Relaxed structures from a DFT study of these cases:
- the reaction OH* + EtOH → OEt* + H2O (EtOH = ethanol) on amorphous TiO2 with 4.1 OH per nm²
- the reaction EtOH → OEt* + H* (by O-H scission; EtOH = ethanol) on amorphous TiO2 with 4.1 OH per nm²
- ethanol adsorbed on amorphous TiO2 with 4.1 OH per nm²

They can include metastable forms and reference structures, such as a clean host or a free molecule. Learned potentials proposed many of the starting structures, and made any amorphous part.

A slab (C2H10O75Ti36), relaxed in r2SCAN+rVV10 with the first 47 atoms held:
123
Lattice="13 0 0 -6.5 11.2583 0 0 0 30" pbc="T T F"
O 7.145 3.862 6
O -3.152 5.491 6.403
O 4.19 3.112 6.476
O 3.922 0.177 6.751
Ti 8.773 4.061 6.781
O -2.293 8.465 6.923
O 9.6 2.466 7.042
Ti 5.65 3.967 7.07
Ti -2.344 6.75 7.476
Ti 3.905 1.723 7.724
O 5.365 5.664 7.66
Ti -2.189 10.043 7.885
O -0.652 6.258 7.987
Ti 9.406 1.253 8.396
O 8.118 4.448 8.43
O 4.618 8.38 8.356
O 4.009 11.092 8.418
O 5.609 2.754 8.466
O 7.615 0.843 8.588
O 2.293 1.978 8.579
O -0.467 9.516 8.633
O -3.709 9.711 8.83
Ti 5.281 6.845 9.042
O 4.681 0.531 9.054
O -3.212 6.684 9.059
O 7.301 7.459 9.077
O 1.489 4.777 9.332
O 6.505 10.214 9.358
Ti 4.756 9.804 9.48
Ti 6.247 1.338 9.596
Ti 8.244 5.801 9.605
Ti 0.102 5.889 9.558
Ti -5.104 9.102 9.731
O 9.808 2.031 9.946
O 3.756 6.204 9.909
Ti 1.299 1.832 10.098
Ti 0.307 9.35 10.187
O 2.165 9.78 10.227
O -0.526 1.768 10.281
O 6.402 5.481 10.282
O 0.693 7.411 10.531
Ti 2.87 4.807 10.566
O -1.097 5.112 10.661
O 4.293 3.589 10.766
O 5.373 8.192 10.752
O -0.17 11.157 10.923
O 1.778 0.325 10.963
O 6.753 2.57 11.064
Ti 10.996 1.445 11.205
O 8.908 5.069 11.167
O -1.397 8.978 11.283
O 4.389 10.748 11.279
O 1.812 3.075 11.352
Ti 5.808 4.254 11.44
O -4.379 8.758 11.429
Ti -2.45 4.966 11.852
Ti 2.645 10.23 12.019
O 8.7 0.789 12.077
O 1.975 5.526 12.091
O 10.677 3.084 12.155
Ti 1.576 7.317 12.23
O 3.149 8.113 12.328
O 4.711 5.564 12.391
Ti 5.097 7.483 12.354
Ti -2.845 8.577 12.353
O 0.929 9.337 12.479
O -2.434 6.767 12.584
Ti -0.762 10.427 12.599
Ti 2.112 0.056 12.74
Ti 7.39 1.864 12.705
O -2.708 10.598 12.767
O 6.81 6.999 12.999
O 11.942 1.24 13.061
Ti 1.868 3.35 13.22
O 6.361 3.838 13.314
O 6.229 0.716 13.488
O 5.407 8.938 13.489
O 2.102 1.612 13.628
O -5.595 10.317 13.629
O -2.24 4.76 13.827
O 3.43 10.588 13.813
Ti 5.181 10.783 13.837
Ti -1.443 2.986 13.868
O 0.265 3.74 13.941
O 0.615 6.817 13.894
O -1.196 9.08 13.935
H 0.467 5.854 13.977
O -3.821 8.143 14.085
Ti 7.267 8.384 14.053
O 8.356 2.513 14.168
O 3.267 3.987 14.202
Ti 4.792 4.911 14.21
Ti -3.011 6.41 14.457
O 4.356 6.634 14.694
O 8.477 5.57 15.032
Ti 7.495 4.063 15.098
Ti -0.379 8 15.067
H 7.033 0.249 15.166
O 10.783 2.378 15.351
O 5.574 11.012 15.629
O 5.866 4.535 15.702
O -1.731 6.92 15.651
O 6.641 8.119 15.72
O 7.801 0.275 15.756
Ti 9.092 1.772 15.819
H 6.5 11.02 15.892
Ti 4.885 7.669 16.098
O 0.747 8.88 16.096
O 3.62 8.931 16.444
O 8.224 3.128 16.56
H 10.805 0.174 16.663
Ti 2.166 9.972 16.733
O 9.874 0.37 16.936
H 5.347 5.73 17.399
O 4.918 6.59 17.531
O 1.803 9.953 18.457
H 3.825 8.402 19.342
H 3.271 10.853 19.561
C 2.506 10.078 19.683
C 3.118 8.757 20.092
H 2.344 7.999 20.218
H 1.785 10.428 20.428
H 3.648 8.871 21.04

A slab (C2H12O76Ti36), relaxed in r2SCAN+rVV10 with the first 47 atoms held:
126
Lattice="13 0 0 -6.5 11.2583 0 0 0 30" pbc="T T F"
O 7.145 3.862 6
O -3.152 5.491 6.403
O 4.19 3.112 6.476
O 3.922 0.177 6.751
Ti 8.773 4.061 6.781
O -2.293 8.465 6.923
O 9.6 2.466 7.042
Ti 5.65 3.967 7.07
Ti -2.344 6.75 7.475
Ti 3.905 1.723 7.724
O 5.365 5.664 7.66
Ti -2.189 10.043 7.885
O -0.652 6.258 7.987
Ti 9.406 1.253 8.396
O 8.118 4.448 8.43
O 4.618 8.38 8.356
O 4.009 11.092 8.418
O 5.609 2.754 8.466
O 7.615 0.843 8.588
O 2.293 1.978 8.579
O -0.467 9.516 8.633
O -3.709 9.711 8.83
Ti 5.281 6.845 9.042
O 4.681 0.531 9.054
O -3.212 6.684 9.059
O 7.301 7.459 9.077
O 1.489 4.777 9.332
O 6.505 10.214 9.357
Ti 4.756 9.804 9.48
Ti 6.247 1.338 9.596
Ti 8.244 5.801 9.605
Ti 0.101 5.889 9.558
Ti -5.105 9.102 9.731
O 9.809 2.031 9.945
O 3.756 6.204 9.909
Ti 1.299 1.832 10.098
Ti 0.307 9.35 10.187
O 2.165 9.78 10.227
O -0.526 1.768 10.281
O 6.402 5.481 10.282
O 0.693 7.411 10.531
Ti 2.87 4.807 10.566
O -1.097 5.112 10.661
O 4.293 3.589 10.766
O 5.373 8.192 10.752
O -0.17 11.157 10.923
O 1.778 0.325 10.963
O 6.785 2.571 11.069
Ti 10.991 1.42 11.199
O 8.89 5.036 11.155
O 1.809 3.082 11.345
O -1.382 8.983 11.279
O 4.377 10.718 11.28
Ti 5.808 4.259 11.442
O -4.398 8.754 11.431
Ti -2.46 4.948 11.826
Ti 2.659 10.131 11.966
O 10.697 3.057 12.131
O 1.97 5.528 12.096
O 8.765 0.715 12.165
Ti 1.519 7.301 12.284
Ti -2.843 8.579 12.32
O 4.698 5.595 12.363
Ti 5.089 7.511 12.371
O 3.123 8.139 12.363
O 0.92 9.348 12.42
O -2.452 6.768 12.511
Ti -0.755 10.435 12.618
Ti 2.146 0.093 12.738
Ti 7.46 1.854 12.678
O -2.695 10.607 12.731
O 6.813 7.014 12.977
O 11.907 1.188 13.08
Ti 1.881 3.391 13.216
O 6.332 3.89 13.315
O 6.25 0.755 13.458
O 5.458 9.003 13.463
O 2.16 1.65 13.608
O -5.562 10.349 13.63
O -2.216 4.755 13.768
O 0.464 6.831 13.83
Ti -1.439 2.996 13.855
O 0.268 3.707 13.933
H 0.217 5.893 13.909
Ti 7.339 8.399 13.993
O -1.157 9.173 14.001
Ti 5.321 10.81 13.957
O 8.393 2.619 14.106
O -3.764 8.186 14.053
O 3.484 10.537 14.119
O 3.258 4.041 14.22
Ti 4.791 4.953 14.187
Ti -2.941 6.425 14.407
O 4.409 6.703 14.644
H 7.102 0.387 14.968
O 8.52 5.613 15.005
Ti 7.499 4.148 15.056
Ti -0.321 8.177 15.208
O 1.422 8.832 15.223
O 10.8 2.445 15.354
O -1.648 6.844 15.529
O 7.863 0.363 15.574
O 5.881 4.664 15.682
O 6.779 8.145 15.689
O 5.819 11.17 15.677
Ti 9.083 1.861 15.782
Ti 2.628 10.008 15.819
Ti 5.071 7.572 16.115
H 6.399 10.535 16.119
O 4.033 8.989 16.428
O 8.183 3.195 16.525
H 10.892 0.404 16.698
O 9.92 0.429 16.81
O -0.581 8.847 16.952
H -1.351 8.537 17.436
H 5.377 5.657 17.491
O 5.029 6.553 17.606
H 0.764 9.428 17.591
O 1.682 9.816 17.673
H 2.885 7.581 18.659
H 3.258 10.038 18.921
C 2.254 9.62 18.975
H 1.267 7.744 19.375
C 2.277 8.158 19.357
H 1.675 10.215 19.687
H 2.706 8.043 20.354
